Relaxed structures: P42/mnm MnF2(100) on P2/c InNbO4(010)

3 cells of MnF2(100) on 2 of InNbO4(010), with [010] along [100]; the film is strained by +4.5% and +0.1% in the plane and −2.5% along its normal. The learned potential PET-MAD placed the film on the substrate, for up to three pairs of terminations. DFT then relaxed up to 6 Å on each side of the interface, with the rest of the substrate held and the rest of the film rigid, and the same atoms of each slab alone.

The interface (48 F, 16 In, 24 Mn, 16 Nb and 64 O atoms), relaxed in r2SCAN+rVV10:
168
Lattice="4.8492 0 0 0.1839 10.2909 0 0 0 56" pbc="T T F"
O 3.589 0.301 7.067
O 1.299 2.284 7.069
O 3.681 5.447 7.067
O 1.391 7.429 7.069
In 4.914 3.867 7.653
In 5.006 9.013 7.653
Nb 2.443 1.291 8.161
Nb 2.535 6.437 8.161
O 3.533 2.829 8.725
O 1.451 4.896 8.725
O 3.625 7.975 8.725
O 1.543 10.042 8.725
O 3.486 0.286 9.865
O 1.409 2.29 9.865
O 3.578 5.431 9.865
O 1.501 7.436 9.865
Nb 2.494 3.861 10.354
Nb 2.586 9.007 10.354
In 0.023 1.287 11.103
In 0.115 6.433 11.103
O 3.738 3.071 11.509
O 1.246 4.646 11.509
O 3.83 8.217 11.509
O 1.338 9.791 11.509
O 3.691 0.507 12.848
O 1.204 2.065 12.848
O 3.783 5.653 12.848
O 1.296 7.211 12.848
In 0.069 3.859 13.22
In 0.161 9.005 13.22
Nb 2.448 1.286 14.027
Nb 2.539 6.432 14.027
O 3.522 2.887 14.472
O 1.465 4.831 14.472
O 3.614 8.032 14.472
O 1.557 9.977 14.472
O 3.476 0.314 15.647
O 1.419 2.259 15.647
O 3.568 5.46 15.647
O 1.511 7.404 15.647
Nb 2.494 3.859 16.092
Nb 2.585 9.005 16.092
In 0.023 1.286 16.899
In 0.115 6.432 16.899
O 3.737 3.08 17.271
O 1.25 4.638 17.271
O 3.829 8.226 17.271
O 1.342 9.784 17.271
O 3.691 0.507 18.632
O 1.204 2.065 18.632
O 3.783 5.653 18.632
O 1.296 7.211 18.632
In 0.069 3.859 19.003
In 0.161 9.005 19.003
Nb 2.448 1.286 19.81
Nb 2.539 6.432 19.81
O 3.522 2.887 20.256
O 1.465 4.831 20.256
O 3.614 8.032 20.256
O 1.557 9.977 20.256
O 3.476 0.314 21.43
O 1.419 2.259 21.43
O 3.568 5.46 21.43
O 1.511 7.404 21.43
Nb 2.494 3.859 21.875
Nb 2.585 9.005 21.875
In 0.023 1.286 22.683
In 0.115 6.432 22.683
O 3.737 3.08 23.054
O 1.25 4.638 23.054
O 3.829 8.226 23.054
O 1.342 9.784 23.054
O 3.694 0.493 24.393
O 1.223 2.069 24.362
O 3.776 5.658 24.433
O 1.293 7.223 24.414
In 0.08 3.853 24.779
In 5.001 9.003 24.8
Nb 2.431 1.266 25.555
Nb 2.537 6.457 25.595
O 3.538 2.862 26.016
O 1.448 4.87 26.028
O 1.541 9.996 26.04
O 3.586 8.045 26.055
O 1.359 2.307 27.074
O 3.511 0.273 27.194
O 1.438 7.449 27.244
O 3.573 5.459 27.254
Nb 2.493 3.849 27.621
Nb 2.576 9.007 27.733
In 4.862 1.367 28.296
In 0.115 6.417 28.469
O 3.495 2.891 28.823
O 1.294 4.607 28.859
O 3.631 8.045 28.876
O 1.525 10.07 28.893
F 0.747 2.063 30.175
F 0.536 6.403 30.492
Mn 1.741 3.853 30.803
Mn 1.706 0.384 30.974
F 0.701 8.974 31.185
F 2.844 5.486 31.605
Mn 2.01 7.412 31.559
F 2.816 2.18 31.656
F 3.089 9.18 31.741
F 0.373 3.928 32.337
F 0.522 0.715 32.636
F 0.558 7.209 32.976
Mn 4.546 9.162 33.161
Mn 4.143 2.226 33.286
Mn 4.227 5.566 33.294
F 3.043 7.289 33.855
F 3.185 0.468 34.105
F 3.174 3.922 34.068
F 0.736 2.239 34.789
F 0.879 9.082 34.815
F 0.733 5.541 34.867
Mn 1.722 0.467 35.6
Mn 1.784 3.897 35.6
Mn 1.845 7.328 35.6
F 2.704 2.182 36.524
F 2.765 5.613 36.524
F 2.826 9.043 36.524
F 0.249 0.467 37.032
F 0.31 3.897 37.032
F 0.371 7.328 37.032
Mn 4.178 2.182 37.957
Mn 4.239 5.613 37.957
Mn 4.3 9.043 37.957
F 3.196 0.467 38.881
F 3.258 3.897 38.881
F 3.319 7.328 38.881
F 0.802 2.182 39.389
F 0.864 5.613 39.389
F 0.925 9.043 39.389
Mn 1.722 0.467 40.314
Mn 1.784 3.897 40.314
Mn 1.845 7.328 40.314
F 2.704 2.182 41.238
F 2.765 5.613 41.238
F 2.826 9.043 41.238
F 0.249 0.467 41.746
F 0.31 3.897 41.746
F 0.371 7.328 41.746
Mn 4.178 2.182 42.671
Mn 4.239 5.613 42.671
Mn 4.3 9.043 42.671
F 3.196 0.467 43.595
F 3.258 3.897 43.595
F 3.319 7.328 43.595
F 0.802 2.182 44.103
F 0.864 5.613 44.103
F 0.925 9.043 44.103
Mn 1.722 0.467 45.028
Mn 1.784 3.897 45.028
Mn 1.845 7.328 45.028
F 2.704 2.182 45.952
F 2.765 5.613 45.952
F 2.826 9.043 45.952
F 0.249 0.467 46.46
F 0.31 3.897 46.46
F 0.371 7.328 46.46
Mn 4.178 2.182 47.385
Mn 4.239 5.613 47.385
Mn 4.3 9.043 47.385
F 3.196 0.467 48.309
F 3.258 3.897 48.309
F 3.319 7.328 48.309

The strained slab of P42/mnm MnF2(100) alone (48 F and 24 Mn atoms), relaxed in r2SCAN+rVV10:
72
Lattice="4.8492 0 0 0.1839 10.2909 0 0 0 32" pbc="T T F"
F 0.335 2.562 6.864
F 0.397 5.994 6.865
F 0.457 9.424 6.865
Mn 0.975 0.845 7.735
Mn 1.036 4.275 7.734
Mn 1.098 7.706 7.735
F 2.087 2.585 8.633
F 2.147 6.014 8.634
F 2.209 9.444 8.634
F 4.432 0.853 9.228
F 4.492 4.284 9.227
F 4.554 7.715 9.229
Mn 3.505 2.577 10.123
Mn 3.567 6.008 10.123
Mn 3.627 9.438 10.123
F 2.545 0.872 11.032
F 2.606 4.303 11.03
F 2.668 7.732 11.031
F 0.158 2.583 11.551
F 0.22 6.013 11.551
F 0.281 9.443 11.55
Mn 1.068 0.86 12.465
Mn 1.129 4.29 12.465
Mn 1.19 7.72 12.465
F 2.049 2.575 13.389
F 2.11 6.005 13.389
F 2.172 9.435 13.389
F 4.443 0.86 13.897
F 4.504 4.29 13.897
F 4.566 7.72 13.897
Mn 3.523 2.575 14.822
Mn 3.584 6.005 14.822
Mn 3.646 9.435 14.822
F 2.542 0.86 15.746
F 2.603 4.29 15.746
F 2.664 7.72 15.746
F 0.148 2.575 16.254
F 0.209 6.005 16.254
F 0.27 9.435 16.254
Mn 1.068 0.86 17.178
Mn 1.129 4.29 17.178
Mn 1.19 7.72 17.178
F 2.049 2.575 18.103
F 2.11 6.005 18.103
F 2.172 9.435 18.103
F 4.443 0.86 18.611
F 4.504 4.29 18.611
F 4.566 7.72 18.611
Mn 3.523 2.575 19.535
Mn 3.584 6.005 19.535
Mn 3.646 9.435 19.535
F 2.542 0.86 20.46
F 2.603 4.29 20.46
F 2.664 7.72 20.46
F 0.148 2.575 20.968
F 0.209 6.005 20.968
F 0.27 9.435 20.968
Mn 1.068 0.86 21.892
Mn 1.129 4.29 21.892
Mn 1.19 7.72 21.892
F 2.049 2.575 22.817
F 2.11 6.005 22.817
F 2.172 9.435 22.817
F 4.443 0.86 23.325
F 4.504 4.29 23.325
F 4.566 7.72 23.325
Mn 3.523 2.575 24.249
Mn 3.584 6.005 24.249
Mn 3.646 9.435 24.249
F 2.542 0.86 25.174
F 2.603 4.29 25.174
F 2.664 7.72 25.174
